Relaxed point defects in Bi2Ge2Se5 (P-3m1)

Each is one defect in a periodic cell, named by the atoms that it adds and removes. Nearby atoms may have rearranged, and its site needn't be the most stable one. Unless it was free, the lattice is the bulk crystal's, which may come from another functional.

One Se vacancy (Bi14Ge14Se34, charge +2), relaxed in r2SCAN+rVV10:
62
Lattice="8.1224 7.0342 0 -2.0306 10.5513 0 0 0 16.3131" pbc="T T T"
Se 2.065 3.47 0.029
Se -0.006 7 0.022
Se 4.078 7.032 0.022
Se 8.026 7.009 0.038
Se 2.02 10.533 0.036
Se 6.106 10.646 0.025
Se 4.079 14.066 0.009
Ge 6.142 5.992 1.479
Ge 6.163 12.823 1.464
Ge 1.918 12.893 1.482
Ge 0.013 2.345 1.615
Ge 1.962 5.916 1.566
Ge 4.036 9.292 1.592
Ge 0.1 9.433 1.587
Se 0.013 4.699 3.143
Se 2.046 8.195 3.145
Se 6.092 8.187 3.133
Se 0.034 11.703 3.114
Se 3.913 4.548 3.348
Se 4.217 11.629 3.329
Se 6.097 15.425 3.363
Bi 6.06 10.569 5.045
Bi 2.093 3.54 5.095
Bi -2.014 10.48 5.117
Bi 0.022 7.002 5.195
Bi 4.087 7.055 5.179
Bi 2.02 10.548 5.191
Bi 4.081 14.052 5.226
Se 4.089 9.396 6.746
Se 2.091 5.827 6.755
Se 6.138 5.881 6.776
Se -0.002 9.351 6.781
Se 6.144 12.83 6.761
Se 2.012 12.897 6.777
Se -0.036 4.666 9.547
Se 1.999 8.211 9.545
Se 6.083 8.231 9.543
Se -0.071 11.742 9.54
Se 4.037 4.704 9.564
Se 4.033 11.735 9.556
Se 6.061 15.232 9.562
Bi 2.008 3.526 11.139
Bi 0.002 7.041 11.125
Bi 4.048 7.051 11.148
Bi 8.11 7.056 11.128
Bi 2.001 10.552 11.129
Bi 6.089 10.551 11.135
Bi 4.049 14.068 11.112
Se 0.002 2.339 13.181
Se 2.042 5.87 13.157
Se 6.071 5.881 13.191
Se -0.007 9.363 13.152
Se 4.015 9.4 13.155
Se 1.993 12.901 13.175
Se 6.078 12.898 13.189
Ge 2.032 8.259 14.613
Ge 0.058 11.779 14.62
Ge -0.035 4.72 14.665
Ge 4.068 4.693 14.696
Ge 6.089 8.139 14.657
Ge 4.113 11.773 14.728
Ge 6.056 15.231 14.72

One Se vacancy (Bi14Ge14Se34, charge -2), loosely relaxed in r2SCAN+rVV10:
62
Lattice="8.1224 7.0342 0 -2.0306 10.5513 0 0 0 16.3131" pbc="T T T"
Ge 0.019 2.345 1.544
Ge 6.049 5.646 1.625
Ge -0.018 9.182 1.64
Ge 2.181 12.768 1.64
Ge 2.002 5.681 1.666
Ge 4.101 9.212 1.666
Ge 6.125 12.935 1.751
Se 0.023 4.744 3.128
Se 4.127 4.693 3.091
Se 2.007 8.179 3.126
Se 5.97 8.207 3.123
Se 4.077 11.806 3.077
Se 6.094 15.216 3.116
Se -0.117 11.785 3.272
Bi 6.207 10.308 5.128
Bi 2.062 10.448 5.141
Bi 4.113 6.878 5.246
Bi 0.034 7.025 5.287
Bi 4.173 14.05 5.281
Bi 2.069 3.334 5.351
Bi 0.16 0.873 5.523
Se 4.143 9.319 6.698
Se 0.119 9.4 6.74
Se 6.128 5.864 6.786
Se 2.161 12.795 6.781
Se 6.162 12.835 6.801
Se 2.01 5.854 6.872
Se -0.052 4.724 9.517
Se 3.994 4.743 9.524
Se 1.993 8.264 9.549
Se 6.066 8.286 9.492
Se 3.982 11.748 9.519
Se -0.091 11.801 9.506
Se 6.071 15.314 9.489
Bi -0.036 7.046 11.146
Bi 4.026 7.025 11.131
Bi 8.097 7.037 11.085
Bi 2.013 10.57 11.122
Bi 6.072 10.56 11.136
Bi 4.035 14.079 11.147
Bi 1.996 3.548 11.153
Se -0.057 2.444 13.06
Se 2.002 5.948 13.084
Se 6.028 5.859 13.102
Se -0.073 9.43 13.105
Se 4.025 9.456 13.085
Se 2.053 12.998 13.06
Se 6.046 12.991 13.087
Ge 4.162 4.655 14.619
Ge -0.028 4.482 14.705
Ge 4.007 11.615 14.659
Ge 6.155 15.19 14.674
Ge 2.065 8.137 14.758
Ge 6.084 8.209 14.809
Ge -0.039 11.6 14.814
Se 4.08 7.121 16.246
Se 6.071 10.514 16.233
Se 1.987 10.629 16.215
Se 0.036 0.084 16.258
Se 1.889 3.535 16.291
Se 0.002 7.156 16.277
Se 3.99 14.106 16.283

One Se vacancy (Bi14Ge14Se34, charge -1, atomic moments summing to 0.7 μB), loosely relaxed in r2SCAN+rVV10:
62
Lattice="8.1224 7.0342 0 -2.0306 10.5513 0 0 0 16.3131" pbc="T T T"
Se 1.926 3.561 0
Ge 0.06 2.304 1.52
Ge 5.978 5.658 1.648
Ge -0.011 9.199 1.598
Ge 4.07 9.207 1.641
Ge 2.192 12.722 1.648
Ge 1.964 5.67 1.673
Ge 6.113 12.941 1.744
Se 2.033 8.22 3.143
Se 6.097 15.227 3.121
Se 4.078 4.701 3.164
Se 0.014 4.769 3.168
Se 6.043 8.213 3.183
Se 0.025 11.81 3.176
Se 4.113 11.795 3.154
Bi 2.05 10.51 5.132
Bi 0.026 0.396 5.243
Bi 4.052 6.927 5.203
Bi 6.171 10.299 5.22
Bi 4.136 14.049 5.223
Bi 1.933 3.278 5.264
Bi 0.003 7.011 5.251
Se 4.088 9.359 6.729
Se 0.027 9.493 6.715
Se 2.078 12.884 6.737
Se 2.007 5.832 6.797
Se 6.146 5.935 6.759
Se 6.142 12.845 6.784
Se -0.035 4.747 9.543
Se 4.018 4.759 9.519
Se 1.988 8.276 9.542
Se 6.083 8.295 9.511
Se -0.072 11.809 9.524
Se 4.002 11.767 9.52
Se 6.08 15.318 9.5
Bi 2.009 3.54 11.148
Bi 4.036 7.028 11.123
Bi 8.108 7.039 11.096
Bi -0.027 7.055 11.138
Bi 2.016 10.562 11.112
Bi 6.081 10.556 11.132
Bi 4.045 14.082 11.147
Se -0.013 2.433 13.091
Se 6.037 5.888 13.111
Se 2.036 5.962 13.104
Se -0.036 9.46 13.13
Se 4.038 9.469 13.11
Se 2.075 13.004 13.095
Se 6.067 13.004 13.118
Ge 4.161 4.625 14.597
Ge -0.01 4.465 14.722
Ge 2.055 8.113 14.723
Ge 4.054 11.609 14.678
Ge 6.11 15.142 14.684
Ge 6.064 8.196 14.824
Ge -0.037 11.578 14.811
Se 0.057 0.106 16.296
Se 4.09 7.142 16.292
Se 0.002 7.16 16.305
Se 6.104 10.523 16.26
Se 2.048 10.618 16.29
Se 4.042 14.142 16.303

One Bi vacancy (Bi13Ge14Se35, charge -3), relaxed in r2SCAN+rVV10:
62
Lattice="8.1224 7.0342 0 -2.0306 10.5513 0 0 0 16.3131" pbc="T T T"
Ge -0.016 2.329 1.65
Ge 6.074 5.845 1.653
Ge 2.031 5.853 1.655
Ge -0.004 9.351 1.659
Ge 4.224 9.375 1.708
Ge 1.938 12.751 1.689
Ge 6.022 13.02 1.706
Se 0.021 4.675 3.114
Se 4.095 4.701 3.112
Se 2.035 8.2 3.117
Se 6.137 8.226 3.108
Se 0.032 11.698 3.107
Se 4.09 11.723 3.068
Se 6.079 15.241 3.112
Bi 1.932 3.442 5.202
Bi 4.19 6.951 5.214
Bi 0.022 7.164 5.21
Bi 1.97 10.503 5.213
Bi 6.187 10.498 5.227
Bi 4.082 14.158 5.238
Se 0.015 2.251 6.664
Se 2.076 5.864 6.717
Se 6.179 5.869 6.702
Se -0.023 9.435 6.681
Se 4.122 9.359 6.745
Se 2.025 12.866 6.749
Se 6.129 12.933 6.754
Se 6.07 8.212 9.547
Se 4.038 11.741 9.539
Se 6.072 15.273 9.543
Se -0.015 4.718 9.554
Se 4.023 4.705 9.556
Se 2.007 8.211 9.552
Se -0.033 11.744 9.551
Bi 2.022 3.528 11.178
Bi -0.013 7.042 11.168
Bi 4.054 7.042 11.165
Bi 8.117 7.039 11.177
Bi 2.018 10.56 11.172
Bi 6.078 10.56 11.173
Bi 4.055 14.076 11.173
Se -0.028 2.378 13.106
Se 2.018 5.881 13.125
Se 6.084 5.854 13.098
Se 0.018 9.415 13.095
Se 4.069 9.41 13.111
Se 2.04 12.908 13.105
Se 6.078 12.905 13.11
Ge 4.047 11.71 14.736
Ge 0.019 4.663 14.762
Ge 4.061 4.712 14.76
Ge 1.997 8.181 14.776
Ge 6.093 8.24 14.752
Ge 0.013 11.689 14.765
Ge 6.049 15.23 14.759
Se 6.094 10.502 16.249
Se 4.113 14.114 16.245
Se 2.029 3.543 16.255
Se 4.06 7.017 16.255
Se 0.03 7.055 16.253
Se -2.012 10.555 16.26
Se 1.995 10.58 16.25

One Ge vacancy (Bi14Ge13Se35, charge -2), relaxed in r2SCAN+rVV10:
62
Lattice="8.1224 7.0342 0 -2.0306 10.5513 0 0 0 16.3131" pbc="T T T"
Ge 1.953 5.81 1.612
Ge 6.13 5.9 1.586
Ge 4.129 9.313 1.603
Ge 0.009 9.432 1.605
Ge 1.986 12.916 1.601
Ge 6.114 12.869 1.603
Se 0.018 4.725 3.133
Se 4.06 4.664 3.138
Se 2.044 8.203 3.145
Se 6.064 8.183 3.14
Se 0.041 11.71 3.142
Se 4.091 11.729 3.136
Se 6.105 15.247 3.135
Bi 2.03 3.529 5.115
Bi 0.033 6.979 5.09
Bi 4.12 7.063 5.089
Bi 6.096 10.537 5.096
Bi -1.993 10.555 5.097
Bi 1.992 10.564 5.068
Bi 4.077 14.059 5.112
Se 0.024 2.332 6.71
Se 2.048 5.833 6.725
Se 6.149 5.854 6.702
Se 0.029 9.405 6.707
Se 4.127 9.37 6.709
Se 2.06 12.901 6.706
Se 6.12 12.877 6.71
Se -0.046 4.716 9.567
Se 4.043 4.699 9.579
Se 1.992 8.226 9.565
Se 6.059 8.193 9.571
Se -0.013 11.752 9.571
Se 4.041 11.752 9.587
Se 6.05 15.249 9.59
Bi 2.022 3.518 11.192
Bi -0.008 7.031 11.188
Bi 4.059 7.045 11.18
Bi 8.097 7.046 11.203
Bi 2.004 10.563 11.186
Bi 6.091 10.567 11.185
Bi 4.05 14.078 11.206
Se 6.117 5.923 13.127
Se 0.01 9.416 13.148
Se 1.968 12.917 13.146
Se 6.096 12.851 13.133
Se 0.001 2.359 13.152
Se 1.999 5.879 13.157
Se 4.055 9.373 13.15
Ge -0.034 4.706 14.724
Ge 2.036 8.224 14.741
Ge 6.08 8.2 14.736
Ge 0.032 11.718 14.74
Ge 3.95 4.591 14.808
Ge 4.199 11.679 14.812
Ge 6.041 15.378 14.816
Se 2.089 3.538 16.311
Se 0.008 7.026 16.302
Se 4.085 7.066 16.303
Se 2.01 10.549 16.297
Se 6.066 10.578 16.304
Se 4.072 14.077 16.298
Se 6.08 17.532 16.308

One interstitial Se atom (Bi14Ge14Se36, charge -2), loosely relaxed in r2SCAN+rVV10:
64
Lattice="8.1224 7.0342 0 -2.0306 10.5513 0 0 0 16.3131" pbc="T T T"
Ge 6.123 6.01 1.424
Ge 2.111 6.032 1.531
Ge 2.192 13.166 1.469
Ge 0.021 2.329 1.62
Ge -0.16 9.361 1.586
Ge 4.023 9.497 1.562
Ge 6.291 12.846 1.635
Se 4.333 4.904 2.725
Se 6.073 8.152 3.025
Se -0.217 11.436 2.965
Se 6.058 15.133 3.029
Se 0.053 4.639 3.068
Se 2.025 8.22 3.066
Se 4.074 11.704 3.077
Se 2.877 3.308 4.732
Bi 8.033 6.996 5.02
Bi 6.106 10.605 5.014
Bi -0.041 7.025 5.073
Bi 3.909 6.987 5.1
Bi 1.929 10.8 5.146
Bi 3.65 14.025 5.243
Se 3.99 9.344 6.504
Se -0.06 9.404 6.603
Se 6.105 12.869 6.608
Se 5.978 5.801 6.693
Se -0.345 2.109 6.791
Se 1.941 6.273 6.924
Bi 2.158 3.404 7.285
Se 2.634 12.432 7.302
Se 0.017 4.588 9.543
Se 6.103 15.183 9.497
Se 4.063 4.634 9.577
Se 6.06 8.167 9.57
Se 2.079 8.25 9.573
Se 0.025 11.662 9.569
Se 4.211 11.587 9.685
Bi 0.03 7.029 11.121
Bi 6.091 17.526 11.133
Bi 4.087 7.037 11.198
Bi 2.111 10.54 11.204
Bi 4.151 14.027 11.21
Bi 2.085 3.494 11.269
Bi 6.198 10.488 11.26
Se 0.074 2.192 13.13
Se 1.996 5.802 13.101
Se 6.135 5.8 13.088
Se -0.006 9.307 13.072
Se 4.069 9.293 13.117
Se 2.1 12.921 13.081
Se 6.159 12.885 13.08
Ge 6.228 15.329 14.604
Ge 4.083 4.661 14.691
Ge 0.078 4.756 14.709
Ge 2.115 8.303 14.747
Ge 6.177 8.277 14.712
Ge 0.033 11.792 14.732
Ge 4.08 11.718 14.785
Se -1.872 10.582 16.087
Se 2.075 3.479 16.234
Se 0.014 6.885 16.177
Se 4.047 7.049 16.183
Se 2.11 10.522 16.212
Se 6.068 10.469 16.213
Se 4.022 13.973 16.178

One interstitial Bi atom (Bi15Ge14Se35, charge +3), loosely relaxed in r2SCAN+rVV10:
64
Lattice="8.1224 7.0342 0 -2.0306 10.5513 0 0 0 16.3131" pbc="T T T"
Se 0 0.001 -0.001
Se 2.051 3.53 0.009
Se -0.015 7.003 0.019
Se 4.051 7.042 0.009
Ge 6.11 5.844 1.538
Ge 0.01 9.384 1.543
Ge 6.176 12.846 1.531
Ge 2.057 12.976 1.528
Ge -0.011 2.352 1.554
Ge 2.015 5.849 1.587
Ge 3.94 9.346 1.555
Se 0.012 4.668 3.118
Se 4.097 4.678 3.114
Se 2.033 8.212 3.121
Se 6.076 8.209 3.065
Se 0.036 11.725 3.066
Se 4.063 11.699 3.147
Se 6.12 15.203 3.068
Bi -2.011 10.548 4.675
Bi 4.102 13.978 5.045
Bi 2.168 3.555 5.062
Bi -0.024 6.897 5.097
Bi 3.985 7.107 5.079
Bi 6.019 10.539 5.067
Bi 2.088 10.609 5.068
Se 0.066 2.371 6.549
Se 6.095 5.838 6.541
Se 0.041 9.328 6.57
Se 2.069 5.846 6.704
Se 4.063 9.383 6.718
Se 6.113 12.843 6.715
Se 2.091 12.9 6.709
Bi 0 0.001 8.155
Se -0.022 4.744 9.596
Se 4 4.687 9.601
Se 2.028 8.204 9.594
Se 4.023 11.741 9.607
Se 6.05 8.26 9.742
Se -0.002 11.749 9.771
Se 6.025 15.215 9.762
Bi 0.072 7.049 11.244
Bi 4.002 6.979 11.243
Bi 2.107 10.482 11.232
Bi 6.115 10.692 11.214
Bi 1.989 3.612 11.267
Bi 3.924 14.034 11.25
Bi 8.102 7.04 11.636
Se -0.029 2.385 13.244
Se 2.028 5.889 13.166
Se 6.055 5.861 13.244
Se 0.015 9.378 13.246
Se 4.059 9.376 13.191
Se 1.995 12.909 13.196
Se 6.08 12.918 13.193
Ge 4.075 11.742 14.724
Ge 4.034 4.616 14.784
Ge -0.082 4.748 14.78
Ge 2.153 8.246 14.757
Ge 6.083 8.211 14.767
Ge -0.018 11.746 14.771
Ge 6.099 15.239 14.756
Se 2.04 10.545 16.302
Se 6.105 10.584 16.292
Se 4.041 14.058 16.303

One interstitial Ge atom (Bi14Ge15Se35, charge +4), loosely relaxed in r2SCAN+rVV10:
64
Lattice="8.1224 7.0342 0 -2.0306 10.5513 0 0 0 16.3131" pbc="T T T"
Se 2.072 3.559 0.027
Se -0.025 7.024 0.036
Se 4.063 7.033 0.03
Se 8.084 7.056 0.026
Se 2.027 10.488 0.049
Se 6.072 10.566 0.025
Se 4.088 14.059 0.026
Ge 6.093 12.917 1.43
Ge 2.081 5.867 1.494
Ge 6.066 5.936 1.465
Ge 4.044 9.314 1.477
Ge 0.168 9.406 1.536
Ge -0.048 2.203 1.577
Ge 1.952 13.014 1.555
Se 4.059 4.663 3.135
Se 6.128 8.185 3.144
Se 0.003 11.721 3.108
Se 0.034 4.708 3.229
Se 2.039 8.201 3.151
Se 4.087 11.69 3.227
Se 6.05 15.186 3.239
Bi 2.093 3.589 4.962
Bi 0.029 6.876 5.024
Bi 8.064 7.011 4.976
Bi 2.076 10.474 4.967
Bi 5.95 10.597 5.01
Bi 4.201 14.145 5.021
Bi 4.073 7.021 5.235
Se 2.061 5.815 6.723
Se 6.154 5.873 6.719
Se 4.057 9.383 6.714
Se 6.117 12.865 6.678
Se 0.116 2.289 6.796
Se 0.008 9.433 6.822
Se 1.98 12.785 6.835
Ge 0.013 11.698 7.547
Se -0.003 4.745 9.568
Se 4.011 4.716 9.578
Se 2.015 8.233 9.577
Se 6.057 8.194 9.573
Se 4.057 11.69 9.576
Se 6.005 15.24 9.568
Se -0.037 11.756 9.872
Bi -0.034 7.1 11.108
Bi 6.133 10.557 11.112
Bi 4.009 14.029 11.128
Bi 4.051 7.052 11.168
Bi 2.027 3.744 11.284
Bi 7.923 6.929 11.281
Bi 2.175 10.47 11.288
Se 0.001 2.342 13.219
Se 1.99 5.881 13.202
Se 6.08 5.86 13.184
Se -0.003 9.406 13.213
Se 4.054 9.397 13.192
Se 1.997 12.905 13.215
Se 6.075 12.907 13.196
Ge -0.014 11.727 14.618
Ge 3.943 4.616 14.724
Ge -0.057 4.701 14.706
Ge 6.205 8.189 14.719
Ge 2.026 8.344 14.702
Ge 4.137 11.801 14.688
Ge 6.101 15.192 14.698

One interstitial Ge atom (Bi14Ge15Se35, charge +2), relaxed in r2SCAN+rVV10:
64
Lattice="8.1224 7.0342 0 -2.0306 10.5513 0 0 0 16.3131" pbc="T T T"
Se 2.038 3.527 0.01
Se -0.011 7.016 0.023
Se 4.056 7.037 0.009
Ge 0.007 2.355 1.567
Ge 2.019 5.85 1.599
Ge 6.094 5.854 1.556
Ge 0.005 9.374 1.564
Ge 3.979 9.358 1.574
Ge 2.046 12.95 1.556
Ge 6.145 12.858 1.554
Se 0.008 4.688 3.145
Se 4.084 4.667 3.143
Se 2.048 8.211 3.145
Se 6.067 8.213 3.091
Se 0.041 11.735 3.09
Se 6.12 15.197 3.091
Se 4.062 11.704 3.177
Bi -2.017 10.552 4.785
Bi 2.11 3.537 5.104
Bi -0.014 6.96 5.131
Bi 4.023 7.075 5.113
Bi 6.052 10.538 5.104
Bi 2.065 10.587 5.113
Bi 4.093 14.017 5.089
Se 0.054 2.286 6.62
Se 6.167 5.88 6.615
Se -0.034 9.389 6.642
Se 2.064 5.851 6.731
Se 4.067 9.38 6.734
Se 2.081 12.905 6.73
Se 6.118 12.858 6.733
Ge -2.029 10.548 8.157
Se -0.028 4.731 9.578
Se 4.011 4.685 9.581
Se 2.025 8.21 9.578
Se 4.026 11.737 9.582
Se 6.128 8.198 9.668
Se -0.077 11.705 9.698
Se 6.037 15.302 9.691
Bi 1.998 3.572 11.223
Bi 4.029 7.001 11.198
Bi 0.039 7.05 11.207
Bi 2.069 10.513 11.198
Bi 6.105 10.629 11.178
Bi 3.979 14.052 11.209
Bi 8.107 7.036 11.529
Se 2.027 5.885 13.135
Se -0.03 2.391 13.22
Se 6.051 5.854 13.22
Se 0.024 9.376 13.218
Se 4.043 9.378 13.165
Se 2.01 12.92 13.167
Se 6.082 12.901 13.167
Ge 2.114 8.233 14.739
Ge 6.085 8.219 14.746
Ge 4.073 11.739 14.712
Ge 6.084 15.234 14.743
Ge 4.047 4.639 14.754
Ge -0.055 4.733 14.757
Ge -0.004 11.734 14.757
Se 0 0.003 16.311
Se 2.034 10.552 16.303
Se 6.102 10.571 16.289
Se 4.054 14.061 16.3

One interstitial Ge atom (Bi14Ge15Se35, charge +3, atomic moments summing to 0.7 μB), loosely relaxed in r2SCAN+rVV10:
64
Lattice="8.1224 7.0342 0 -2.0306 10.5513 0 0 0 16.3131" pbc="T T T"
Se 2.053 3.542 0.016
Se -0.028 7.016 0.022
Se 4.06 7.027 0.028
Se 8.089 7.038 0.016
Se 2.03 10.5 0.034
Se 6.083 10.552 0.011
Se 4.076 14.06 0.02
Ge 2.061 5.859 1.516
Ge 6.087 5.926 1.499
Ge 0.122 9.401 1.544
Ge 4.042 9.353 1.504
Ge 6.09 12.924 1.475
Ge -0.047 2.262 1.592
Ge 1.988 12.989 1.576
Se 4.068 4.664 3.126
Se 2.049 8.184 3.126
Se 6.114 8.184 3.133
Se -0.002 11.71 3.107
Se 0.009 4.663 3.166
Se 4.071 11.713 3.173
Se 6.084 15.182 3.182
Bi 2.099 10.474 4.95
Bi 2.065 3.613 4.954
Bi 0.033 6.907 5.01
Bi 8.057 6.991 4.974
Bi 5.986 10.593 5.025
Bi 4.183 14.128 5.034
Bi 4.072 7.029 5.206
Se 0.058 2.308 6.711
Se 2.056 5.823 6.707
Se 6.143 5.856 6.704
Se 0.023 9.349 6.717
Se 4.068 9.384 6.705
Se 2.045 12.834 6.722
Se 6.139 12.873 6.67
Ge 0.031 11.696 7.574
Se 0.002 4.724 9.58
Se 4.006 4.71 9.588
Se 2.008 8.237 9.585
Se 6.059 8.196 9.587
Se 4.042 11.695 9.584
Se 6.022 15.249 9.574
Se -0.058 11.764 9.961
Bi -0.032 7.09 11.127
Bi 6.125 10.561 11.134
Bi 4.025 14.039 11.138
Bi 4.049 7.056 11.174
Bi 2.03 3.736 11.321
Bi 7.927 6.935 11.323
Bi 2.163 10.48 11.313
Se -0.007 2.336 13.212
Se 6.051 5.848 13.196
Se 1.995 5.899 13.216
Se -0.005 9.399 13.213
Se 4.062 9.382 13.201
Se 2.007 12.903 13.218
Se 6.074 12.906 13.191
Ge -0.012 11.741 14.65
Ge 3.968 4.65 14.746
Ge -0.041 4.708 14.725
Ge 6.177 8.195 14.742
Ge 2.036 8.327 14.729
Ge 4.129 11.794 14.702
Ge 6.093 15.209 14.715

Se in place of one Bi atom (Bi13Ge14Se36, charge +1), relaxed in r2SCAN+rVV10:
63
Lattice="8.1224 7.0342 0 -2.0306 10.5513 0 0 0 16.3131" pbc="T T T"
Se 2.037 3.509 0.021
Se -0.02 7.022 0.027
Se 8.114 7.045 0.014
Se 4.067 7.055 0.025
Se 2.076 10.521 0.038
Se 6.095 10.609 0.035
Se 4.008 14.024 0.045
Ge 3.991 9.378 1.55
Ge 0.016 2.325 1.616
Ge 2.025 5.849 1.606
Ge 6.123 5.887 1.628
Ge -0.021 9.382 1.611
Ge 6.139 12.846 1.568
Ge 2.091 12.957 1.567
Se 0.003 4.693 3.165
Se 4.069 4.665 3.167
Se 6.192 8.137 3.217
Se 2.053 8.199 3.166
Se -0.094 11.672 3.223
Se 4.073 11.714 3.201
Se 6.112 15.323 3.215
Se -2.008 10.54 5.012
Bi 2.065 3.497 5.134
Bi -0.008 7.021 5.13
Bi 4.082 7.054 5.13
Bi 6.086 10.502 5.127
Bi 2.017 10.575 5.106
Bi 4.115 14.056 5.118
Se 0.036 2.059 6.591
Se 6.367 5.985 6.572
Se -0.207 9.498 6.582
Se 2.063 5.859 6.736
Se 4.048 9.373 6.731
Se 6.138 12.845 6.736
Se 2.083 12.917 6.729
Se -0.037 4.667 9.559
Se 4.057 4.719 9.558
Se 1.969 8.239 9.56
Se 6.059 8.225 9.587
Se -0.035 11.736 9.583
Se 4.024 11.735 9.585
Se 6.055 15.241 9.59
Bi 2.027 3.528 11.159
Bi -0.014 7.032 11.163
Bi 8.11 7.043 11.163
Bi 4.044 7.051 11.167
Bi 2.017 10.559 11.158
Bi 6.082 10.561 11.16
Bi 4.044 14.076 11.164
Se 0.002 2.354 13.176
Se 2.023 5.865 13.17
Se 6.073 5.889 13.179
Se -0.027 9.375 13.186
Se 4.037 9.377 13.171
Se 2.003 12.913 13.185
Se 6.083 12.92 13.179
Ge -0.014 4.72 14.714
Ge 4.039 4.67 14.714
Ge 2.076 8.221 14.709
Ge 6.065 8.156 14.721
Ge -0.036 11.784 14.701
Ge 6.158 15.259 14.692
Ge 4.069 11.745 14.755

Se in place of one Ge atom (Bi14Ge13Se36, charge +2), relaxed in r2SCAN+rVV10:
63
Lattice="8.1224 7.0342 0 -2.0306 10.5513 0 0 0 16.3131" pbc="T T T"
Se -0.027 2.327 0.997
Ge 1.919 5.834 1.667
Ge 5.944 5.869 1.678
Ge 4.091 9.226 1.688
Ge 0.024 9.39 1.685
Ge 2.035 12.708 1.714
Ge 6.148 12.961 1.705
Se 2.04 8.216 3.12
Se 6.126 15.241 3.124
Se 4.089 4.72 3.164
Se 0.036 4.792 3.171
Se 6.028 8.158 3.182
Se 0.104 11.664 3.165
Se 4.094 11.759 3.165
Bi 2.034 3.518 5.166
Bi 0.008 7.008 5.185
Bi 4.102 7.009 5.18
Bi -1.998 10.544 5.205
Bi 6.084 10.508 5.186
Bi 2.04 10.552 5.19
Bi 4.077 14.055 5.17
Se 2.057 12.916 6.741
Se 6.115 12.876 6.745
Se 0.039 2.345 6.752
Se 2.034 5.812 6.757
Se 6.15 5.879 6.754
Se 0.032 9.409 6.776
Se 4.129 9.39 6.771
Se 4.034 11.745 9.541
Se -0.009 4.72 9.583
Se 4.053 4.73 9.562
Se 2.004 8.23 9.555
Se 6.076 8.25 9.58
Se -0.041 11.74 9.589
Se 6.099 15.272 9.566
Bi 4.037 7.044 11.14
Bi 2.019 10.534 11.13
Bi 4.058 14.072 11.072
Bi 0.014 0.027 11.17
Bi 1.974 3.543 11.164
Bi -0.009 7.043 11.164
Bi 6.069 10.527 11.178
Se -0.006 2.404 13.088
Se 0.005 9.429 13.147
Se 6.004 5.829 13.224
Se 2.059 5.883 13.17
Se 4.066 9.439 13.162
Se 2.092 12.929 13.218
Se 6.077 12.985 13.206
Ge 0.056 4.758 14.62
Ge 5.939 8.173 14.645
Ge 0.043 11.641 14.624
Ge 4.18 4.671 14.701
Ge 3.899 11.757 14.744
Ge 1.984 8.177 14.765
Ge 6.039 15.051 14.764
Se 0.019 0.119 16.246
Se 6.189 10.504 16.244
Se 1.955 3.52 16.269
Se 0.027 7.027 16.29
Se 4.099 7.106 16.292
Se 2.012 10.597 16.276
Se 4.098 14.093 16.275

Se in place of one Ge atom (Bi14Ge13Se36, charge +1, atomic moments summing to 0.7 μB), relaxed in r2SCAN+rVV10:
63
Lattice="8.1224 7.0342 0 -2.0306 10.5513 0 0 0 16.3131" pbc="T T T"
Se -0.242 2.174 1.132
Ge 1.916 5.771 1.574
Ge 5.933 5.794 1.648
Ge 4.03 9.241 1.691
Ge 0.017 9.339 1.711
Ge 1.953 12.773 1.662
Ge 6.118 12.9 1.746
Se 2.044 8.261 3.147
Se 0.077 11.688 3.138
Se 6.139 15.239 3.112
Se 4.091 4.703 3.162
Se 0.018 4.752 3.151
Se 4.127 11.769 3.158
Se 5.916 8.12 3.306
Bi 2.003 3.503 5.184
Bi -0.013 6.966 5.197
Bi 4.067 6.991 5.223
Bi -2.025 10.534 5.181
Bi 2.013 10.54 5.155
Bi 6.051 10.495 5.151
Bi 4.055 14.047 5.169
Se 0.021 2.316 6.741
Se 2.056 12.927 6.737
Se 1.946 5.771 6.81
Se 6.154 5.877 6.764
Se 0.041 9.399 6.75
Se 4.093 9.387 6.763
Se 6.093 12.882 6.754
Se 0.04 11.792 9.55
Se 4.103 11.781 9.543
Se 0.016 4.744 9.584
Se 4.095 4.758 9.55
Se 2.04 8.238 9.553
Se 6.093 8.273 9.573
Se 6.121 15.287 9.569
Bi 2.01 3.531 11.138
Bi 4.063 7.047 11.139
Bi 2.026 10.558 11.116
Bi 4.082 14.091 11.097
Bi 0.025 0.026 11.183
Bi 0.009 7.048 11.186
Bi 6.08 10.546 11.172
Se 0.06 2.423 13.108
Se 6.177 5.931 13.109
Se 0.058 9.491 13.133
Se 2.06 5.92 13.153
Se 4.092 9.465 13.162
Se 2.103 12.916 13.204
Se 6.126 13.003 13.194
Ge 5.96 8.134 14.614
Ge 0.002 11.671 14.633
Ge 0.111 4.731 14.676
Ge 3.842 11.673 14.71
Ge 5.946 15.073 14.698
Ge 4.068 4.644 14.804
Ge 1.948 8.145 14.773
Se -0.006 0.114 16.247
Se 2.195 3.663 16.238
Se 0.078 7.038 16.29
Se 4.104 7.093 16.294
Se 6.227 10.488 16.278
Se 2.035 10.602 16.289
Se 4.083 14.153 16.287
